Relaxed surfaces of TiGeSe3 (Fddd)

Miller indices refer to the conventional cell with roughly a = 7.6 Å, b = 10.9 Å, c = 23.0 Å. A slab's termination, or an adsorbate's site, needn't be the most stable one. Unless it was free, the lattice is the bulk crystal's, which may come from another functional.

A (111) slab (8 Ge, 24 Se and 8 Ti atoms), relaxed in r2SCAN+rVV10:
40
Lattice="6.5749 0 0 -2.2405 11.7029 0 0 0 27.1712" pbc="T T F"
Se 0.784 5.366 7.457
Ge 1.632 3.328 8.419
Se 0.665 8.592 8.374
Se 3.76 10.545 8.812
Se 2.738 0.385 9.246
Ti 1.294 6.318 9.595
Ge -1.538 8.563 9.702
Se -0.369 2.385 9.805
Ti 1.547 9.948 10.227
Se 2.675 4.402 10.42
Ti 0.605 0.109 10.617
Se -0.62 5.849 10.959
Ge 3.854 1.631 11.155
Se 2.579 7.833 11.238
Se -0.556 9.726 11.697
Ti 0.584 3.645 11.83
Se 2.821 11.345 12.09
Se 1.692 1.55 12.6
Ge 0.628 7.189 12.834
Se 5.134 3.333 13.326
Se 1.588 5.051 13.845
Ge 6.093 1.195 14.337
Se 5.029 6.834 14.571
Se 1.66 8.741 15.081
Ti -0.437 4.738 15.342
Se -1.538 10.361 15.474
Se 4.142 0.551 15.933
Ge 2.868 6.753 16.017
Se 0.767 2.534 16.212
Ti -0.458 8.274 16.555
Se 4.046 3.982 16.751
Ti 2.934 10.139 16.944
Se 0.516 5.998 17.366
Ge -0.556 11.523 17.469
Ti 5.427 2.066 17.576
Se 3.984 7.998 17.925
Se 0.721 9.541 18.36
Ge 5.09 5.056 18.753
Se 3.816 11.495 18.797
Se 5.937 3.018 19.714

A (101) slab (12 Ge, 36 Se and 12 Ti atoms), relaxed in r2SCAN+rVV10:
60
Lattice="10.6767 0 0 0 11.9155 0 0 0 27.8704" pbc="T T F"
Se 3.789 0.491 7.574
Se 6.888 6.448 7.574
Se 4.192 3.696 8.551
Ge 6.699 4.267 8.649
Se 6.485 9.653 8.551
Ge 3.978 10.225 8.649
Se 6.898 1.196 9.66
Ti 4.507 1.324 9.666
Se 3.779 7.153 9.66
Ti 6.17 7.282 9.666
Ti 3.96 4.753 10.758
Ti 6.717 10.711 10.758
Se 1.381 4.885 10.921
Se 9.296 10.843 10.921
Se 6.543 5.151 10.971
Se 4.134 11.109 10.971
Se 4.073 2.552 11.937
Se 6.604 8.509 11.937
Ge 6.814 2.203 12.108
Ge 3.862 8.161 12.108
Ge 1.418 2.716 12.168
Ge 9.259 8.674 12.168
Se 9.405 2.333 12.256
Se 1.271 8.291 12.256
Se 3.881 5.904 13.222
Se 6.796 11.862 13.222
Ti 1.339 5.94 13.281
Ti 9.337 11.898 13.281
Se 9.369 5.79 13.397
Se 1.307 11.747 13.397
Se 1.307 3.653 14.473
Se 9.369 9.611 14.473
Se 6.796 3.539 14.649
Ti 9.337 3.503 14.589
Ti 1.339 9.46 14.589
Se 3.881 9.497 14.649
Se 9.405 1.152 15.615
Se 1.271 7.11 15.615
Ge 1.418 0.769 15.703
Ge 9.259 6.727 15.703
Ge 6.814 1.282 15.763
Ge 3.862 7.24 15.763
Se 4.073 0.933 15.933
Se 6.604 6.891 15.933
Se 4.134 4.292 16.9
Se 9.296 4.558 16.949
Se 6.543 10.249 16.9
Se 1.381 10.515 16.949
Ti 6.717 4.69 17.113
Ti 3.96 10.648 17.113
Ti 4.507 2.161 18.205
Se 6.898 2.29 18.21
Ti 6.17 8.119 18.205
Se 3.779 8.247 18.21
Ge 3.978 5.176 19.221
Ge 6.699 11.133 19.221
Se 6.485 5.747 19.319
Se 4.192 11.705 19.319
Se 3.789 2.995 20.296
Se 6.888 8.952 20.296

A (110) slab (16 Ge, 48 Se and 16 Ti atoms), relaxed in r2SCAN+rVV10:
80
Lattice="6.5749 0 0 0 22.5608 0 0 0 27.1861" pbc="T T F"
Se 2.589 0.822 7.306
Se 5.876 21.739 7.306
Se 6.082 2.829 7.395
Se 6.377 6.178 7.354
Se 3.09 16.383 7.354
Se 2.794 19.732 7.395
Ge 3.878 2.5 8.662
Ge 0.591 20.061 8.662
Ti 0.333 0.945 8.756
Ge 0.642 7.859 8.843
Ge 3.93 14.702 8.843
Ti 3.621 21.615 8.756
Ti 0.229 4.66 9.169
Ti 3.516 17.901 9.169
Se 4.858 0.87 10.283
Se 1.463 2.76 10.326
Se 4.75 19.8 10.326
Se 1.57 21.691 10.283
Se 5.237 8.428 10.447
Se 1.775 10.486 10.407
Se 5.063 12.075 10.407
Se 1.95 14.133 10.447
Se 1.642 6.278 10.498
Se 4.929 16.283 10.498
Se 4.881 4.785 10.603
Se 1.593 17.776 10.603
Ge 2.851 8.752 11.934
Ti 6.251 10.363 11.884
Ti 2.963 12.198 11.884
Ge 6.138 13.808 11.934
Ge 6.089 2.962 11.953
Ge 2.801 19.598 11.953
Ti 6.142 6.63 12.053
Ti 2.855 15.93 12.053
Se 0.695 8.473 13.362
Se 4.074 10.457 13.372
Se 0.786 12.104 13.372
Se 3.983 14.088 13.362
Se 0.508 4.723 13.597
Se 4.12 6.557 13.589
Se 0.832 16.003 13.589
Se 3.795 17.838 13.597
Se 0.554 0.824 13.815
Se 3.932 2.807 13.824
Se 0.645 19.753 13.824
Se 3.841 21.737 13.815
Ti 5.06 4.65 15.133
Ti 1.773 17.911 15.133
Ge 5.114 8.318 15.233
Ge 1.826 14.243 15.233
Ti 4.952 0.918 15.302
Ge 1.777 2.528 15.252
Ge 5.064 20.033 15.252
Ti 1.664 21.643 15.302
Se 6.322 6.495 16.583
Se 3.034 16.066 16.583
Se 5.965 2.852 16.739
Se 2.986 5.003 16.688
Se 6.273 17.558 16.688
Se 2.678 19.708 16.739
Se 2.853 0.795 16.779
Se 6.14 21.766 16.779
Se 3.165 8.52 16.86
Se 6.345 10.41 16.903
Se 3.057 12.151 16.903
Se 6.452 14.041 16.86
Ti 4.399 6.62 18.017
Ti 1.111 15.941 18.017
Ge 3.986 3.422 18.343
Ge 0.698 19.139 18.343
Ti 4.294 10.335 18.43
Ti 1.007 12.226 18.43
Ge 0.749 8.781 18.524
Ge 4.037 13.78 18.524
Se 4.825 5.103 19.832
Se 5.121 8.451 19.791
Se 1.834 14.109 19.791
Se 1.538 17.458 19.832
Se 2.039 10.458 19.88
Se 5.326 12.103 19.88

A (010) slab (8 Ge, 24 Se and 8 Ti atoms), relaxed in r2SCAN+rVV10:
40
Lattice="7.6762 0 0 -3.8381 11.2804 0 0 0 22.8526" pbc="T T F"
Se 2.652 0.632 7.12
Se 3.106 5.008 7.12
Ge 0.922 2.314 7.335
Ge 4.835 3.326 7.335
Se 6.693 0.661 7.469
Se -0.936 4.979 7.469
Se -1.168 8.441 7.458
Se 3.087 8.479 7.458
Ti 4.814 6.563 7.833
Ti -2.895 10.357 7.833
Se 0.835 2.813 9.868
Se 4.922 2.827 9.868
Ti 6.661 1.005 10.007
Ti -0.904 4.635 10.007
Ge -0.938 8.262 9.972
Ge 2.857 8.658 9.972
Se 4.853 6.466 10.227
Se -2.934 10.454 10.227
Se 0.91 6.494 10.255
Se 1.01 10.427 10.255
Se 2.934 0.826 12.625
Se 6.667 0.854 12.598
Se -0.91 4.787 12.598
Se 2.823 4.814 12.625
Ti 0.904 6.645 12.845
Ti 1.015 10.275 12.845
Ge 4.819 2.622 12.881
Ge 0.938 3.018 12.881
Se -0.835 8.467 12.984
Se 2.754 8.453 12.984
Ti 2.895 0.923 15.019
Ti 2.863 4.717 15.019
Se 1.168 2.839 15.394
Se 4.59 2.801 15.394
Se 0.936 6.301 15.383
Se 0.983 10.619 15.383
Ge 2.841 7.954 15.518
Ge -0.922 8.966 15.518
Se 4.571 6.272 15.733
Se -2.652 10.648 15.733

A (011) slab (12 Ge, 36 Se and 12 Ti atoms), relaxed in r2SCAN+rVV10:
60
Lattice="7.6762 0 0 0 12.4798 0 0 0 28.922" pbc="T T F"
Ge 4.909 1.315 7.415
Ge 6.606 7.554 7.415
Se 3.155 2.885 7.939
Se 0.683 9.125 7.939
Se 6.789 2.733 8.185
Se 4.725 8.973 8.185
Ti 4.887 4.022 9.135
Ti 6.627 10.262 9.135
Se 6.574 5.986 9.548
Se 4.94 12.225 9.548
Se 3.051 5.938 9.571
Se 0.787 12.178 9.571
Ti 6.813 1.278 10.417
Ti 4.701 7.518 10.417
Se 0.953 2.958 11.281
Se 4.868 2.973 11.285
Se 2.885 9.198 11.281
Se 6.646 9.213 11.285
Ge 6.803 4.596 11.968
Ge 2.874 5.115 12.044
Ge 4.712 10.836 11.968
Ge 0.964 11.355 12.044
Se 6.758 0.404 12.789
Se 4.757 6.644 12.789
Se 2.847 0.342 12.991
Se 0.991 6.582 12.991
Ti 1.007 2.013 13.663
Ti 2.831 8.253 13.663
Se 2.739 3.651 14.461
Se 6.851 3.651 14.461
Se 1.099 9.891 14.461
Se 4.663 9.891 14.461
Ti 1.007 5.289 15.259
Ti 2.831 11.529 15.259
Se 0.991 0.72 15.931
Se 2.847 6.96 15.931
Se 4.757 0.658 16.133
Se 6.758 6.898 16.133
Ge 2.874 2.187 16.878
Ge 0.964 8.427 16.878
Ge 6.803 2.706 16.954
Ge 4.712 8.946 16.954
Se 0.953 4.344 17.641
Se 4.868 4.329 17.637
Se 2.885 10.584 17.641
Se 6.646 10.569 17.637
Ti 6.813 6.024 18.505
Ti 4.701 12.264 18.505
Se 6.574 1.316 19.374
Se 3.051 1.364 19.351
Se 0.787 7.604 19.351
Se 4.94 7.556 19.374
Ti 4.887 3.28 19.787
Ti 6.627 9.52 19.787
Se 6.789 4.569 20.737
Se 4.725 10.809 20.737
Se 3.155 4.417 20.983
Se 0.683 10.657 20.983
Ge 4.909 5.988 21.507
Ge 6.606 12.227 21.507

A (131) slab (16 Ge, 48 Se and 16 Ti atoms), relaxed in r2SCAN+rVV10:
80
Lattice="11.9155 0 0 3.7089 12.1376 0 0 0 27.5538" pbc="T T F"
Se 13.426 11.316 7.303
Ge 11.241 10.193 7.746
Se 4.702 9.997 7.813
Se 5.09 3.273 8.033
Se 7.981 8.949 8.11
Se 12.208 8.108 8.521
Se 8.281 2.366 8.557
Ti 14.278 9.362 8.631
Ge 2.919 2.442 8.678
Se 11.78 1.47 9.131
Ge 9.081 7.144 9.245
Ti 5.97 8.174 9.23
Se 3.646 7.139 9.257
Ti 9.407 0.458 9.541
Ti 5.93 1.576 9.486
Se 3.768 0.353 9.756
Ge 4.606 11.384 9.911
Se 6.949 5.981 9.962
Se 10.863 11.477 10.006
Se 10.897 4.746 10.45
Se 14.29 10.435 10.767
Ge 8.663 3.584 10.865
Se 2.378 3.573 10.985
Ti 11.887 2.618 11.377
Se 6.027 9.186 11.403
Se 5.866 2.602 11.667
Ge 3.756 7.95 11.684
Se 9.52 7.979 11.729
Se 9.628 1.491 11.906
Ti 3.454 1.546 12.102
Ti 7.213 6.971 12.36
Se 12.988 7.072 12.421
Se 1.205 0.555 12.482
Ge 6.861 0.413 12.698
Ti 10.713 5.907 12.764
Se 4.867 5.967 12.924
Se 8.391 4.973 13.242
Se 8.298 11.525 13.154
Ge 2.092 4.962 13.373
Se 11.761 3.792 13.737
Se 12.07 10.296 13.817
Ge 9.824 9.125 14.181
Se 3.524 9.114 14.312
Se 3.618 2.563 14.399
Se 7.049 8.121 14.63
Ti 13.118 8.181 14.789
Ge 1.346 1.537 14.856
Se 7.002 1.395 15.072
Se 10.843 7.015 15.133
Ti 4.703 7.116 15.194
Ti 4.752 0.404 15.451
Se 10.494 0.458 15.647
Se 2.396 6.108 15.824
Ge 8.159 6.138 15.87
Se 6.049 11.485 15.887
Se 5.888 4.902 16.151
Ti 11.944 11.47 16.177
Se 9.537 10.515 16.569
Ge 3.252 10.504 16.689
Se 9.541 3.653 16.786
Se 12.934 9.342 17.104
Se 1.052 2.611 17.547
Ge 7.31 2.704 17.642
Se 4.967 8.106 17.592
Se 4.439 1.597 17.798
Ti 10.715 1.492 18.013
Ti 2.277 0.374 18.068
Ti 5.945 5.914 18.324
Ge 2.835 6.944 18.309
Se 8.269 6.948 18.297
Se 8.343 0.48 18.423
Ti 9.553 4.725 18.923
Ge 8.997 11.646 18.876
Se 11.623 5.979 19.033
Se 3.634 11.722 18.997
Se 3.934 5.138 19.444
Se 6.825 10.814 19.521
Se 7.213 4.09 19.741
Ge 12.59 3.894 19.808
Se 10.405 2.772 20.251
